Relaxed structures from a DFT study of Pt on Ru's site at the top of the slip by 1/3[1-100] on (0001) in Ru (P63/mmc)

They can include metastable forms and reference structures, such as a clean host or a free molecule. Learned potentials proposed many of the starting structures, and made any amorphous part.

A guest at one site (PtRu119), relaxed in r2SCAN with the slip held:
120
Lattice="8.1128 -4.6839 0 0 9.3679 0 0 0.8743 21.4274" pbc="T T T"
Ru 5.409 -1.562 0.991
Ru 1.351 0.78 0.994
Ru 4.057 0.78 0.994
Ru 6.761 0.78 0.991
Ru 0 3.123 0.997
Ru 2.704 3.123 0.989
Ru 5.409 3.123 0.997
Ru 1.352 5.465 0.992
Ru 4.057 5.465 0.992
Ru 6.761 5.464 0.991
Ru 0 7.806 0.991
Ru 2.704 7.806 0.995
Ru 4.059 -0.781 3.132
Ru 6.765 -0.782 3.14
Ru 0 1.56 3.132
Ru 2.704 1.562 3.137
Ru 5.409 1.56 3.132
Ru 8.111 1.561 3.137
Ru 1.354 3.904 3.134
Ru 4.054 3.904 3.134
Ru 6.757 3.902 3.14
Ru 2.704 6.248 3.136
Ru 5.41 6.245 3.137
Ru 1.349 8.587 3.132
Ru 5.411 -1.562 5.248
Ru 1.341 0.776 5.239
Ru 4.067 0.776 5.239
Ru 2.704 3.135 5.237
Ru 8.11 3.121 5.248
Ru 1.351 5.467 5.25
Ru 4.058 5.467 5.25
Ru 2.704 7.81 5.249
Ru 6.76 0.78 5.252
Ru 0.007 3.119 5.263
Ru 5.402 3.119 5.263
Ru 6.761 5.464 5.252
Ru 8.111 1.562 7.345
Ru 5.411 6.246 7.345
Ru 2.704 6.253 7.348
Ru 8.083 -3.128 7.369
Ru 4.078 -0.815 7.363
Ru 6.76 -0.783 7.361
Pt 2.704 1.55 7.404
Ru 5.438 1.556 7.369
Ru 1.34 3.946 7.371
Ru 4.068 3.946 7.371
Ru 6.762 3.901 7.361
Ru 1.33 8.553 7.363
Ru 6.753 -3.029 9.669
Ru 2.704 -0.686 9.665
Ru 5.409 -0.681 9.67
Ru 1.34 1.659 9.699
Ru 4.069 1.659 9.699
Ru 6.769 1.655 9.669
Ru -0.001 3.99 9.668
Ru 2.704 3.987 9.665
Ru 5.409 3.99 9.668
Ru 1.345 6.34 9.661
Ru 4.064 6.34 9.661
Ru 0 8.686 9.67
Ru 5.407 -2.249 11.773
Ru 8.108 -2.247 11.773
Ru 1.351 0.092 11.775
Ru 4.058 0.092 11.775
Ru 6.763 0.093 11.775
Ru 2.704 2.437 11.779
Ru 5.413 2.437 11.773
Ru 1.353 4.778 11.768
Ru 4.056 4.778 11.768
Ru 6.759 4.777 11.775
Ru 0.002 7.119 11.773
Ru 2.704 7.121 11.761
Ru 6.76 -3.029 13.891
Ru 2.704 -0.689 13.891
Ru 5.409 -0.688 13.889
Ru 1.352 1.654 13.893
Ru 4.057 1.654 13.893
Ru 6.761 1.655 13.891
Ru 0.002 3.998 13.892
Ru 2.704 3.998 13.889
Ru 5.407 3.998 13.892
Ru 1.354 6.339 13.889
Ru 4.055 6.339 13.889
Ru -0.001 8.68 13.889
Ru 5.408 -2.248 16.034
Ru 8.112 -2.248 16.033
Ru 1.352 0.093 16.036
Ru 4.056 0.093 16.036
Ru 6.761 0.093 16.035
Ru 2.704 2.436 16.04
Ru 5.409 2.436 16.033
Ru 1.352 4.778 16.035
Ru 4.057 4.778 16.035
Ru 6.761 4.777 16.035
Ru 0.001 7.12 16.034
Ru 2.704 7.12 16.034
Ru 6.761 -3.029 18.166
Ru 2.704 -0.688 18.167
Ru 5.409 -0.687 18.165
Ru 1.352 1.655 18.165
Ru 4.057 1.655 18.165
Ru 6.761 1.655 18.166
Ru 0 3.997 18.167
Ru 2.704 3.998 18.16
Ru 5.408 3.997 18.167
Ru 1.351 6.339 18.166
Ru 4.057 6.339 18.166
Ru 0 8.681 18.165
Ru 5.409 -2.248 20.288
Ru 1.352 0.095 20.287
Ru 4.057 0.095 20.287
Ru 6.762 0.093 20.289
Ru 0.001 2.436 20.285
Ru 2.704 2.436 20.294
Ru 5.408 2.436 20.285
Ru 1.353 4.776 20.287
Ru 4.056 4.776 20.287
Ru 6.76 4.777 20.289
Ru 0 7.12 20.288
Ru 2.704 7.12 20.286

A guest at one site (PtRu119), relaxed in r2SCAN with the slip held:
120
Lattice="8.1128 -4.6839 0 0 9.3679 0 0 0.8743 21.4274" pbc="T T T"
Ru 5.407 -1.561 0.993
Ru 8.11 -1.56 0.992
Ru 1.352 0.781 0.993
Ru 4.06 0.782 0.99
Ru 6.76 0.781 0.99
Ru 2.707 3.124 0.992
Ru 5.41 3.123 0.993
Ru 1.352 5.462 0.994
Ru 4.057 5.465 0.99
Ru 6.757 5.466 0.99
Ru -0.001 7.803 0.991
Ru 2.705 7.803 0.991
Ru 8.101 -3.115 3.109
Ru 4.056 -0.782 3.136
Ru 6.76 -0.777 3.135
Ru 2.716 1.569 3.109
Ru 5.41 1.561 3.137
Ru 8.111 1.56 3.133
Ru 1.352 3.903 3.138
Ru 4.057 3.907 3.135
Ru 6.761 3.902 3.136
Ru 2.707 6.244 3.133
Ru 5.407 6.244 3.137
Ru 1.352 8.573 3.104
Ru 5.411 -1.562 5.257
Ru 8.101 -1.55 5.261
Pt 1.352 0.785 5.269
Ru 4.069 0.782 5.259
Ru 6.761 0.784 5.258
Ru 2.716 3.134 5.261
Ru 5.406 3.122 5.257
Ru 8.111 3.106 5.256
Ru 1.352 5.465 5.253
Ru 4.057 5.468 5.258
Ru 6.749 5.466 5.259
Ru 2.706 7.79 5.256
Ru 8.065 -3.106 7.406
Ru 4.062 -0.793 7.356
Ru 6.759 -0.772 7.361
Ru 2.752 1.578 7.406
Ru 5.398 1.559 7.367
Ru 1.352 3.909 7.354
Ru 4.058 3.912 7.361
Ru 6.756 3.891 7.356
Ru 0.013 6.242 7.361
Ru 2.691 6.242 7.361
Ru 5.419 6.243 7.367
Ru 1.352 8.567 7.404
Ru 6.762 -3.029 9.672
Ru 2.712 -0.687 9.672
Ru 5.405 -0.685 9.665
Ru 1.352 1.645 9.667
Ru 4.055 1.654 9.672
Ru 6.762 1.655 9.665
Ru 0.003 3.997 9.666
Ru 2.701 3.997 9.666
Ru 5.412 3.999 9.665
Ru 8.105 3.997 9.672
Ru 1.352 6.347 9.666
Ru 4.055 6.338 9.665
Ru 5.405 -2.247 11.775
Ru 1.352 0.092 11.773
Ru 4.059 0.095 11.775
Ru 6.762 0.093 11.768
Ru 0.001 2.436 11.772
Ru 2.704 2.436 11.772
Ru 5.412 2.437 11.775
Ru 1.352 4.777 11.767
Ru 4.055 4.776 11.768
Ru 6.758 4.779 11.775
Ru -0.001 7.119 11.772
Ru 2.705 7.119 11.772
Ru 6.76 -3.028 13.889
Ru 2.704 -0.687 13.891
Ru 5.409 -0.686 13.89
Ru 1.352 1.654 13.893
Ru 4.057 1.656 13.889
Ru 6.761 1.654 13.888
Ru 0.001 3.998 13.889
Ru 2.703 3.998 13.889
Ru 5.408 3.998 13.89
Ru 1.352 6.338 13.888
Ru 4.057 6.338 13.888
Ru 0 8.681 13.891
Ru 5.409 -2.249 16.034
Ru 8.112 -2.248 16.032
Ru 1.352 0.092 16.032
Ru 4.057 0.093 16.034
Ru 6.761 0.094 16.033
Ru 2.705 2.436 16.032
Ru 5.408 2.435 16.034
Ru 1.352 4.778 16.034
Ru 4.056 4.778 16.033
Ru 6.76 4.777 16.034
Ru 0 7.12 16.034
Ru 2.704 7.12 16.034
Ru 6.762 -3.029 18.162
Ru 2.704 -0.687 18.163
Ru 5.408 -0.686 18.166
Ru 1.352 1.655 18.164
Ru 4.055 1.655 18.162
Ru 6.76 1.655 18.165
Ru 0 3.996 18.162
Ru 2.705 3.996 18.162
Ru 5.409 3.998 18.166
Ru 1.352 6.338 18.165
Ru 4.057 6.339 18.165
Ru 0 8.681 18.163
Ru 5.409 -2.249 20.287
Ru 1.352 0.093 20.287
Ru 4.056 0.095 20.289
Ru 6.761 0.093 20.286
Ru 0 2.435 20.288
Ru 2.704 2.435 20.288
Ru 5.408 2.435 20.287
Ru 1.352 4.778 20.29
Ru 4.056 4.777 20.286
Ru 6.761 4.779 20.289
Ru 0 7.12 20.286
Ru 2.704 7.12 20.286

A guest at one site (PtRu119), relaxed in r2SCAN with the slip held:
120
Lattice="8.1128 -4.6839 0 0 9.3679 0 0 0.8743 21.4274" pbc="T T T"
Ru 5.411 -1.564 0.99
Ru 8.111 -1.561 0.993
Ru 1.34 0.774 0.964
Ru 4.069 0.774 0.964
Ru 6.764 0.78 0.99
Ru 2.704 3.137 0.968
Ru 5.41 3.123 0.993
Ru 8.111 3.12 0.99
Ru 1.351 5.468 0.99
Ru 4.057 5.468 0.99
Ru 6.757 5.464 0.99
Ru 2.704 7.805 0.993
Ru 8.092 -3.125 3.14
Ru 4.069 -0.797 3.14
Ru 6.76 -0.781 3.14
Pt 2.704 1.56 3.13
Ru 5.43 1.559 3.14
Ru 1.344 3.923 3.139
Ru 4.064 3.923 3.139
Ru 6.761 3.903 3.14
Ru -0.001 6.245 3.139
Ru 2.704 6.246 3.139
Ru 5.409 6.245 3.139
Ru 1.339 8.571 3.14
Ru 5.412 -1.565 5.262
Ru 1.344 0.776 5.286
Ru 4.064 0.776 5.286
Ru 6.765 0.78 5.262
Ru 0 3.123 5.26
Ru 2.704 3.133 5.286
Ru 5.409 3.123 5.26
Ru 8.11 3.119 5.262
Ru 1.351 5.469 5.261
Ru 4.057 5.469 5.261
Ru 6.757 5.463 5.262
Ru 2.704 7.806 5.258
Ru 4.061 -0.783 7.366
Ru 6.761 -0.782 7.363
Ru 0 1.56 7.365
Ru 2.704 1.562 7.375
Ru 5.408 1.56 7.365
Ru 1.352 3.91 7.363
Ru 4.056 3.91 7.363
Ru 6.76 3.902 7.363
Ru -0.001 6.242 7.366
Ru 2.704 6.246 7.362
Ru 5.409 6.242 7.366
Ru 1.347 8.585 7.366
Ru 6.758 -3.028 9.672
Ru 2.704 -0.687 9.664
Ru 5.409 -0.684 9.666
Ru 8.111 -0.69 9.67
Ru 1.351 1.655 9.671
Ru 4.058 1.655 9.671
Ru 6.763 1.656 9.672
Ru 2.704 3.995 9.665
Ru 5.41 3.993 9.67
Ru 1.352 6.339 9.667
Ru 4.057 6.339 9.667
Ru -0.001 8.683 9.666
Ru 5.408 -2.248 11.77
Ru 1.353 0.094 11.772
Ru 4.056 0.094 11.772
Ru 6.762 0.094 11.772
Ru 0 2.435 11.773
Ru 2.704 2.436 11.774
Ru 5.409 2.435 11.773
Ru 1.352 4.777 11.769
Ru 4.056 4.777 11.769
Ru 6.76 4.777 11.772
Ru 0.001 7.12 11.77
Ru 2.704 7.12 11.77
Ru 6.76 -3.029 13.889
Ru 2.704 -0.688 13.888
Ru 5.409 -0.687 13.888
Ru 1.351 1.654 13.888
Ru 4.057 1.654 13.888
Ru 6.761 1.655 13.889
Ru 0 3.997 13.888
Ru 2.704 3.998 13.886
Ru 5.408 3.997 13.888
Ru 1.353 6.339 13.888
Ru 4.056 6.339 13.888
Ru 0 8.681 13.888
Ru 5.408 -2.248 16.032
Ru 1.352 0.094 16.031
Ru 4.057 0.094 16.031
Ru 6.762 0.093 16.033
Ru 0 2.435 16.03
Ru 2.704 2.435 16.033
Ru 5.408 2.435 16.03
Ru 1.353 4.778 16.031
Ru 4.056 4.778 16.031
Ru 6.76 4.777 16.033
Ru 0 7.12 16.032
Ru 2.704 7.12 16.033
Ru 6.761 -3.029 18.164
Ru 2.704 -0.687 18.164
Ru 5.409 -0.687 18.164
Ru 1.351 1.654 18.163
Ru 4.057 1.654 18.163
Ru 6.761 1.655 18.164
Ru 0 3.997 18.164
Ru 2.704 3.998 18.162
Ru 5.409 3.997 18.164
Ru 1.352 6.339 18.164
Ru 4.056 6.339 18.164
Ru 0 8.681 18.164
Ru 5.409 -2.248 20.285
Ru 8.11 -2.249 20.286
Ru 1.35 0.092 20.286
Ru 4.059 0.092 20.286
Ru 6.762 0.093 20.288
Ru 2.704 2.436 20.284
Ru 5.411 2.435 20.286
Ru 1.352 4.78 20.286
Ru 4.057 4.78 20.286
Ru 6.759 4.777 20.288
Ru 0 7.12 20.285
Ru 2.704 7.121 20.288

A guest at one site (PtRu119), relaxed in r2SCAN with the slip held:
120
Lattice="8.1128 -4.6839 0 0 9.3679 0 0 0.8743 21.4274" pbc="T T T"
Ru 5.408 -1.561 0.994
Ru 8.1 -1.544 0.993
Pt 1.352 0.78 0.998
Ru 4.077 0.783 0.994
Ru 6.761 0.781 0.994
Ru 2.717 3.14 0.993
Ru 5.409 3.123 0.994
Ru 8.105 3.103 0.994
Ru 1.352 5.464 0.994
Ru 4.056 5.465 0.994
Ru 6.74 5.467 0.994
Ru 2.712 7.787 0.994
Ru 4.056 -0.78 3.143
Ru 6.758 -0.779 3.144
Ru 5.412 1.562 3.144
Ru 8.112 1.558 3.145
Ru 1.352 3.904 3.142
Ru 4.059 3.905 3.144
Ru 6.761 3.904 3.143
Ru 2.705 6.242 3.145
Ru 5.405 6.246 3.144
Ru 8.102 -3.115 3.169
Ru 2.715 1.568 3.169
Ru 1.352 8.573 3.168
Ru 5.407 -1.56 5.258
Ru 8.11 -1.559 5.261
Ru 1.352 0.781 5.266
Ru 4.058 0.781 5.263
Ru 6.76 0.78 5.261
Ru 2.707 3.125 5.261
Ru 5.41 3.124 5.258
Ru 1.352 5.462 5.258
Ru 4.057 5.464 5.261
Ru 6.759 5.465 5.263
Ru 0 7.803 5.263
Ru 2.705 7.803 5.263
Ru 8.112 -3.12 7.366
Ru 4.054 -0.779 7.363
Ru 6.76 -0.781 7.364
Ru 2.705 1.564 7.366
Ru 5.409 1.561 7.363
Ru 1.352 3.901 7.361
Ru 4.058 3.903 7.364
Ru 6.763 3.905 7.363
Ru 0.001 6.242 7.365
Ru 2.704 6.242 7.365
Ru 5.408 6.245 7.363
Ru 1.352 8.589 7.367
Ru 6.76 -3.029 9.667
Ru 2.704 -0.687 9.668
Ru 5.408 -0.687 9.666
Ru 1.352 1.653 9.67
Ru 4.058 1.655 9.667
Ru 6.761 1.656 9.666
Ru 0 3.996 9.666
Ru 2.705 3.996 9.666
Ru 5.409 3.997 9.666
Ru 1.352 6.341 9.665
Ru 4.056 6.34 9.666
Ru 0 8.681 9.668
Ru 5.408 -2.248 11.769
Ru 1.352 0.093 11.769
Ru 4.057 0.093 11.77
Ru 6.761 0.094 11.769
Ru -0.001 2.436 11.768
Ru 2.705 2.436 11.768
Ru 5.409 2.436 11.769
Ru 1.352 4.778 11.769
Ru 4.056 4.778 11.769
Ru 6.76 4.777 11.77
Ru 0 7.119 11.77
Ru 2.704 7.119 11.77
Ru 6.761 -3.029 13.884
Ru 2.704 -0.687 13.885
Ru 5.408 -0.686 13.886
Ru 1.352 1.655 13.889
Ru 4.056 1.655 13.884
Ru 6.761 1.655 13.886
Ru 0 3.997 13.884
Ru 2.704 3.997 13.884
Ru 5.409 3.998 13.886
Ru 1.352 6.338 13.886
Ru 4.056 6.339 13.886
Ru 0 8.681 13.885
Ru 5.408 -2.248 16.031
Ru 1.352 0.093 16.03
Ru 4.056 0.094 16.034
Ru 6.76 0.094 16.031
Ru -0.001 2.436 16.031
Ru 2.705 2.436 16.031
Ru 5.409 2.436 16.031
Ru 1.352 4.778 16.033
Ru 4.057 4.778 16.031
Ru 6.761 4.778 16.034
Ru 0 7.119 16.031
Ru 2.704 7.119 16.031
Ru 6.758 -3.028 18.161
Ru 2.705 -0.69 18.162
Ru 5.407 -0.686 18.165
Ru 8.111 -0.685 18.161
Ru 1.352 1.655 18.159
Ru 4.059 1.656 18.161
Ru 6.761 1.655 18.164
Ru 2.706 3.999 18.161
Ru 5.41 3.998 18.165
Ru 1.352 6.338 18.165
Ru 4.056 6.339 18.164
Ru -0.001 8.678 18.162
Ru 5.405 -2.248 20.284
Ru 8.102 -2.241 20.26
Ru 1.352 0.081 20.26
Ru 4.056 0.094 20.288
Ru 6.758 0.096 20.284
Ru 2.715 2.443 20.26
Ru 5.412 2.436 20.284
Ru 8.112 2.432 20.285
Ru 1.352 4.778 20.286
Ru 4.059 4.78 20.284
Ru 6.761 4.778 20.288
Ru 2.705 7.116 20.285

A guest at one site (PtRu119), relaxed in r2SCAN with the slip held:
120
Lattice="8.1128 -4.6839 0 0 9.3679 0 0 0.8743 21.4274" pbc="T T T"
Ru 5.407 -1.56 0.995
Ru 8.11 -1.559 0.998
Ru 1.352 0.781 0.998
Ru 4.059 0.782 0.998
Ru 6.761 0.781 0.997
Ru 2.707 3.125 0.998
Ru 5.41 3.124 0.995
Ru 1.352 5.463 0.994
Ru 4.056 5.465 0.997
Ru 6.758 5.466 0.998
Ru -0.001 7.803 0.998
Ru 2.705 7.803 0.998
Ru 4.056 -0.781 3.14
Ru 6.761 -0.78 3.142
Ru -0.001 1.562 3.142
Ru 2.705 1.562 3.142
Ru 5.408 1.561 3.143
Ru 1.352 3.904 3.139
Ru 4.057 3.903 3.142
Ru 6.761 3.903 3.14
Ru 0 6.246 3.142
Ru 2.704 6.246 3.142
Ru 5.409 6.245 3.143
Ru 1.352 8.587 3.142
Ru 5.408 -1.561 5.259
Ru 1.352 0.781 5.258
Ru 4.056 0.78 5.261
Ru 6.761 0.781 5.259
Ru -0.001 3.122 5.26
Ru 2.705 3.122 5.26
Ru 5.409 3.123 5.259
Ru 1.352 5.464 5.26
Ru 4.056 5.465 5.259
Ru 6.761 5.464 5.261
Ru 0.001 7.807 5.262
Ru 2.703 7.807 5.262
Ru 8.108 -3.12 7.363
Ru 4.057 -0.783 7.362
Ru 6.761 -0.78 7.361
Ru 2.709 1.564 7.363
Ru 5.407 1.561 7.362
Ru 1.352 3.901 7.361
Ru 4.056 3.904 7.361
Ru 6.76 3.901 7.362
Ru 0.002 6.244 7.363
Ru 2.703 6.244 7.363
Ru 5.411 6.245 7.362
Ru 1.352 8.591 7.366
Ru 6.761 -3.028 9.662
Ru 2.705 -0.687 9.663
Ru 5.406 -0.685 9.665
Ru 1.352 1.65 9.663
Ru 4.056 1.656 9.662
Ru 6.76 1.655 9.665
Ru 0 3.996 9.661
Ru 2.704 3.996 9.661
Ru 5.411 3.999 9.665
Ru 1.352 6.34 9.665
Ru 4.057 6.339 9.665
Ru -0.001 8.68 9.663
Ru 5.408 -2.248 11.767
Ru 1.352 0.092 11.768
Ru 4.057 0.094 11.769
Ru 6.761 0.093 11.767
Ru 0 2.436 11.766
Ru 2.705 2.436 11.766
Ru 5.409 2.436 11.767
Ru 1.352 4.779 11.767
Ru 4.056 4.777 11.767
Ru 6.76 4.778 11.769
Ru 0 7.12 11.768
Ru 2.704 7.12 11.768
Ru 6.758 -3.027 13.884
Ru 2.706 -0.691 13.885
Ru 5.407 -0.685 13.888
Ru 8.111 -0.685 13.884
Ru 1.352 1.655 13.883
Ru 4.059 1.657 13.884
Ru 6.761 1.654 13.884
Ru 2.707 3.999 13.884
Ru 5.41 3.999 13.888
Ru 8.112 3.993 13.885
Ru 1.352 6.337 13.888
Ru 4.056 6.338 13.884
Ru 5.406 -2.248 16.029
Ru 8.1 -2.241 16.001
Ru 1.352 0.078 16.002
Ru 4.058 0.093 16.032
Ru 6.759 0.096 16.03
Ru 2.718 2.443 16.001
Ru 5.411 2.436 16.029
Ru 8.112 2.433 16.03
Ru 1.352 4.779 16.032
Ru 4.058 4.78 16.03
Ru 6.76 4.777 16.032
Ru 2.706 7.117 16.03
Ru 6.742 -3.026 18.165
Ru 2.711 -0.705 18.166
Ru 5.409 -0.687 18.166
Ru 8.101 -0.672 18.165
Pt 1.352 1.654 18.162
Ru 4.075 1.658 18.165
Ru 6.76 1.655 18.166
Ru 2.716 4.012 18.165
Ru 5.408 3.997 18.166
Ru 8.106 3.979 18.166
Ru 1.352 6.339 18.166
Ru 4.057 6.339 18.166
Ru 5.405 -2.248 20.293
Ru 8.101 -2.241 20.32
Ru 1.352 0.08 20.32
Ru 4.057 0.094 20.29
Ru 6.759 0.096 20.293
Ru 2.716 2.443 20.32
Ru 5.412 2.436 20.293
Ru 8.111 2.432 20.293
Ru 1.352 4.778 20.29
Ru 4.058 4.78 20.293
Ru 6.76 4.778 20.29
Ru 2.706 7.116 20.293
